Trigonal Ge4SSe3 from first principles

Ge4SSe3 was derived from Pb4SSe3 (R-3m; itself a constructed crystal) by replacing Pb by Ge.

PBEsol: plane-wave DFT (our DFT code), gave the structure
r2SCAN50+SOC: hybrid DFT (our DFT code), relaxed for itself
PET-MAD-S 1.6: machine-learned potential, relaxed for itself

Computing times, on virtual CPUs of a shared AMD EPYC server
Method | k-points | One run
PBEsol (our DFT code) | 8×8×8 | 60 s on 1 CPU
r2SCAN (our DFT code) | 8×8×8 | 70 s on 1 CPU
MS-B86bl (VASP) | 8×8×8 | not given
HSE06 (our DFT code) | 4×4×4 | 59 s on 2 CPUs
r2SCAN50+SOC (our DFT code) | 4×4×4 | 3.1 min on 16 CPUs
PET-MAD-S 1.6 | n/a | under 1 s on 1 CPU
One run is the wall time to compute the 8-atom cell from scratch, at fixed geometry with those k-points, plus any analysis of its bands, orbitals and charges, which differs between methods. Semilocal runs correct the energies, forces and stresses of HSE06 (our DFT code) and r2SCAN50+SOC (our DFT code) for a coarse k-mesh, and a single run's time leaves them out.

A machine-learned potential finds that this structure, once disturbed, distorts and gains at least 24 meV per atom. The formation energy's elemental references include the S8 molecule. r2SCAN50 is a global hybrid on r2SCAN.

The crystal is trigonal (R-3m). Its primitive cell in JSON:
{"lattice_angstrom": [[-1.9473, 3.3729, 0.0], [1.9473, 3.3729, 0.0], [-1.9473, -1.1243, -12.7008]], "species": ["S", "Se", "Se", "Se", "Ge", "Ge", "Ge", "Ge"], "fractional": [[0.5, 0.0, 0.5], [0.0, 0.0, 0.0], [0.2481, 0.5037, 0.2556], [0.7519, 0.4963, 0.7444], [0.1278, 0.7445, 0.6167], [0.8722, 0.2555, 0.3833], [0.3759, 0.2482, 0.8723], [0.6241, 0.7518, 0.1277]]}

Formation energy (eV/atom): PBEsol gives −0.250, PET-MAD-S 1.6 gives −0.145
Volume per atom (Å³): PBEsol gives 20.85, r2SCAN50+SOC gives 21.47, PET-MAD-S 1.6 gives 21.78
Bulk modulus (GPa): PBEsol gives 68, PET-MAD-S 1.6 gives 57
Shear modulus (GPa): PBEsol gives 50, PET-MAD-S 1.6 gives 37
Debye temperature from elasticity (K): PBEsol gives 359, PET-MAD-S 1.6 gives 309

It has no band gap in PBEsol.

The polar vibrations of monochalcogenides of Ge, Sn or Pb are sensitive to the pseudopotential, the basis and, with a narrow gap or none, the k-mesh. Under one functional, two programs can differ on them by tens of cm⁻¹, and even on whether the cell is stable, so a difference between methods needn't come from the functional. At 0 K, PBEsol finds it unstable, with imaginary vibration at the zone centre (down to 82i cm⁻¹).